Relaxed point defects in RbTeTaO6 (Imma)

Each is one defect in a periodic cell, named by the atoms that it adds and removes. Nearby atoms may have rearranged, and its site needn't be the most stable one. Unless it was free, the lattice is the bulk crystal's, which may come from another functional.

One O vacancy (O47Rb8Ta8Te8), relaxed in r2SCAN:
71
Lattice="-7.3275 7.2149 0 -14.6549 0 0 -14.6549 14.4299 10.2856" pbc="T T T"
Te -14.75 3.573 0.002
O -7.34 1.772 0.65
O -14.869 1.856 0.813
Rb -3.607 1.719 1.206
O -13.342 3.999 1.214
O -6.003 3.993 1.152
O -16.129 4.078 1.196
O -16.029 6.846 1.247
O -13.283 6.8 1.162
O -8.74 3.921 1.271
O -20.618 6.835 1.268
O -8.622 6.753 1.252
Rb -18.307 9.008 1.297
O -18.334 5.431 1.872
O -10.998 5.384 1.882
Ta -12.84 5.406 2.491
Ta -9.139 5.398 2.529
Ta -5.523 5.392 2.461
Ta -16.514 5.437 2.569
O -7.338 5.318 3.222
O -14.671 5.435 3.188
Rb -14.595 9.075 3.719
O -12.382 6.816 3.809
Rb -22.024 8.944 3.752
O -19.73 11.189 3.812
O -12.33 11.172 3.785
O -19.775 6.778 3.871
O -17.022 6.831 3.881
O -9.636 6.757 3.889
O -24.267 11.233 3.884
O -16.946 11.157 3.886
O -18.455 8.993 4.416
O -10.979 8.981 4.353
Te -11.043 7.192 5.096
Te -18.368 10.814 5.06
Te -11.02 10.786 5.091
Te -25.757 14.381 5.121
O -18.409 12.593 5.821
O -25.727 12.583 5.855
Rb -14.756 12.573 6.244
O -12.469 10.369 6.274
O -19.875 10.467 6.307
Rb -22.163 12.759 6.286
O -19.777 14.805 6.318
O -24.347 10.369 6.381
O -27.153 14.807 6.372
O -24.417 14.776 6.396
O -17.056 14.772 6.411
O -17.185 10.378 6.466
O -22.16 16.203 7
O -29.376 15.916 7.293
Ta -20.285 16.223 7.608
Ta -27.536 16.345 7.552
Ta -23.947 16.155 7.728
Ta -16.643 16.148 7.782
O -18.488 16.304 8.329
O -25.852 16.02 8.406
O -20.716 14.777 8.908
O -20.768 17.608 8.91
O -23.438 14.734 8.988
O -30.736 17.639 8.971
Rb -32.911 19.623 9.036
Rb -25.705 19.862 9.037
O -28.02 17.483 9.064
O -23.533 17.517 9.062
O -16.421 14.844 9.16
O -29.331 19.791 9.513
O -22.145 19.758 9.479
Te -22.022 14.393 10.226
Te -29.345 14.469 10.169
Te -22.08 18.011 10.222
